Relaxed surfaces of Cs2CuCrS4 (Fddd)

Miller indices refer to the conventional cell with roughly a = 5.5 Å, b = 14.2 Å, c = 24.7 Å. A slab's termination, or an adsorbate's site, needn't be the most stable one. Unless it was free, the lattice is the bulk crystal's, which may come from another functional.

A (001) slab (2 Cr, 4 Cs, 2 Cu and 8 S atoms, net moment 2 μB), relaxed in RPBE:
16
Lattice="5.5828 0 0 2.7914 7.3208 0 0 0 26.7877" pbc="T T F"
Cs 4.885 1.83 8.419
S 2.225 4.238 8.875
S 4.753 6.743 8.875
Cr 3.489 5.491 10.107
Cu 6.281 5.491 10.097
S 4.77 4.237 11.347
S 7.791 6.744 11.347
Cs 2.094 1.83 12.139
Cs 6.281 5.491 14.648
S 0.583 0.577 15.441
S 3.604 3.084 15.441
Cu 2.094 1.83 16.69
Cr 4.885 1.83 16.681
S 3.621 0.578 17.913
S 6.149 3.083 17.913
Cs 3.489 5.491 18.369

A (001) slab with H added as an adsorbate (4 Cr, 8 Cs, 4 Cu, 1 H and 16 S atoms, net moment 5 μB), relaxed in RPBE with the first 16 atoms held:
33
Lattice="2.7914 7.3208 0 -8.3743 7.3208 0 0 0 26.7877" pbc="T T F"
Cs -0.698 1.83 7.169
Cs -3.489 9.151 7.169
S -3.358 4.238 7.625
S -6.412 6.743 7.625
S -0.829 6.743 7.625
S -6.149 11.559 7.625
Cu -4.885 5.491 8.847
Cu 0.698 5.491 8.847
Cr -2.094 5.491 8.857
Cr -4.885 12.811 8.857
S -0.813 4.237 10.097
S -3.375 6.744 10.097
S 2.208 6.744 10.097
S -3.604 11.558 10.097
Cs -6.281 9.151 10.889
Cs -0.698 9.151 10.889
Cs -4.89 5.534 13.256
Cs 0.74 5.45 13.371
S -2.147 7.797 14.208
S -7.777 7.896 14.179
S -1.978 3.05 14.282
S -4.731 10.391 14.339
Cr -3.527 8.945 15.448
Cu -0.586 8.979 15.435
Cr -0.671 1.766 15.489
Cu -6.309 9.091 15.511
S -4.801 7.68 16.667
S 0.875 7.738 16.671
S 0.577 2.978 16.786
S -2.172 10.188 16.889
Cs -1.996 5.404 17.082
Cs -4.9 12.756 17.137
H -2.148 9.372 17.97

A (001) slab with H added as an adsorbate (4 Cr, 8 Cs, 4 Cu, 1 H and 16 S atoms, net moment 5 μB), relaxed in RPBE with the first 16 atoms held:
33
Lattice="2.7914 7.3208 0 -8.3743 7.3208 0 0 0 26.7877" pbc="T T F"
Cs -0.698 1.83 7.169
Cs -3.489 9.151 7.169
S -3.358 4.238 7.625
S -6.412 6.743 7.625
S -0.829 6.743 7.625
S -6.149 11.559 7.625
Cu -4.885 5.491 8.847
Cu 0.698 5.491 8.847
Cr -2.094 5.491 8.857
Cr -4.885 12.811 8.857
S -0.813 4.237 10.097
S -3.375 6.744 10.097
S 2.208 6.744 10.097
S -3.604 11.558 10.097
Cs -6.281 9.151 10.889
Cs -0.698 9.151 10.889
Cs -2.119 5.526 13.286
Cs -4.826 12.759 13.378
S 0.608 7.813 14.208
S -4.984 7.907 14.185
S 0.837 3.052 14.272
S -1.921 10.421 14.373
Cu -0.579 1.648 15.385
Cr -0.732 8.965 15.483
Cr -6.253 9.087 15.5
Cu -3.516 9.108 15.511
S -7.514 7.727 16.652
S -2.017 7.705 16.692
S -5.01 10.29 16.806
S -2.142 2.887 16.894
Cs 0.794 5.412 17.078
Cs -4.897 5.45 17.168
H -2.085 2.068 17.972

A (001) slab with O added as an adsorbate (2 Cr, 4 Cs, 2 Cu, 1 O and 8 S atoms, net moment 2 μB), relaxed in RPBE with the first 9 atoms held:
17
Lattice="5.5828 0 0 2.7914 7.3208 0 0 0 26.7877" pbc="T T F"
Cs 4.885 1.83 7.169
S 2.225 4.238 7.625
S 4.754 6.743 7.625
Cu 6.281 5.491 8.847
Cr 3.489 5.491 8.857
S 4.77 4.237 10.097
S 7.791 6.744 10.097
Cs 2.094 1.83 10.89
Cs 6.281 5.491 13.398
S 0.577 0.514 14.107
S 3.614 3.093 14.238
Cu 2.087 1.748 15.401
Cr 4.903 1.76 15.374
O 6.306 4.535 16.358
S 3.651 0.646 16.727
S 6.182 2.996 16.696
Cs 3.52 5.539 17.191

A (001) slab with O added as an adsorbate (2 Cr, 4 Cs, 2 Cu, 1 O and 8 S atoms, net moment 2 μB), relaxed in RPBE with the first 9 atoms held:
17
Lattice="5.5828 0 0 2.7914 7.3208 0 0 0 26.7877" pbc="T T F"
Cs 4.885 1.83 7.169
S 2.225 4.238 7.625
S 4.754 6.743 7.625
Cu 6.281 5.491 8.847
Cr 3.489 5.491 8.857
S 4.77 4.237 10.097
S 7.791 6.744 10.097
Cs 2.094 1.83 10.89
Cs 6.281 5.491 13.398
S 3.808 2.097 14.038
S 3.549 7.064 15.115
Cu 2.272 1.435 15.711
Cr 5.085 1.432 15.669
S 6.353 3.141 16.259
S 3.843 0.998 17.367
O 6.378 3.678 17.734
Cs 3.566 5.005 18.054

A (001) slab with O added as an adsorbate (2 Cr, 4 Cs, 2 Cu, 1 O and 8 S atoms, net moment 2 μB), relaxed in RPBE with the first 9 atoms held:
17
Lattice="5.5828 0 0 2.7914 7.3208 0 0 0 26.7877" pbc="T T F"
Cs 4.885 1.83 7.169
S 2.225 4.238 7.625
S 4.754 6.743 7.625
Cu 6.281 5.491 8.847
Cr 3.489 5.491 8.857
S 4.77 4.237 10.097
S 7.791 6.744 10.097
Cs 2.094 1.83 10.89
Cs 6.281 5.491 13.398
S 5.861 1.17 13.932
S 3.356 3.555 15.016
Cr 4.605 1.847 15.563
Cu 1.789 1.898 15.584
S 3.316 0.272 16.312
S 5.823 2.417 17.325
Cs 3.338 5.811 17.908
O 5.98 1.4 18.49

A (001) slab with CO added as an adsorbate (1 C, 2 Cr, 4 Cs, 2 Cu, 1 O and 8 S atoms, net moment 2 μB), relaxed in RPBE with the first 9 atoms held:
18
Lattice="5.5828 0 0 2.7914 7.3208 0 0 0 26.7877" pbc="T T F"
Cs 4.885 1.83 7.169
S 2.225 4.238 7.625
S 4.754 6.743 7.625
Cu 6.281 5.491 8.847
Cr 3.489 5.491 8.857
S 4.77 4.237 10.097
S 7.791 6.744 10.097
Cs 2.094 1.83 10.89
Cs 6.281 5.491 13.398
S 0.574 0.587 14.184
S 3.6 3.093 14.193
Cu 2.086 1.837 15.436
Cr 4.878 1.835 15.428
S 3.61 0.577 16.653
S 6.143 3.08 16.668
Cs 3.486 5.496 17.153
C 5.663 0.657 20.041
O 5.37 1.592 20.623
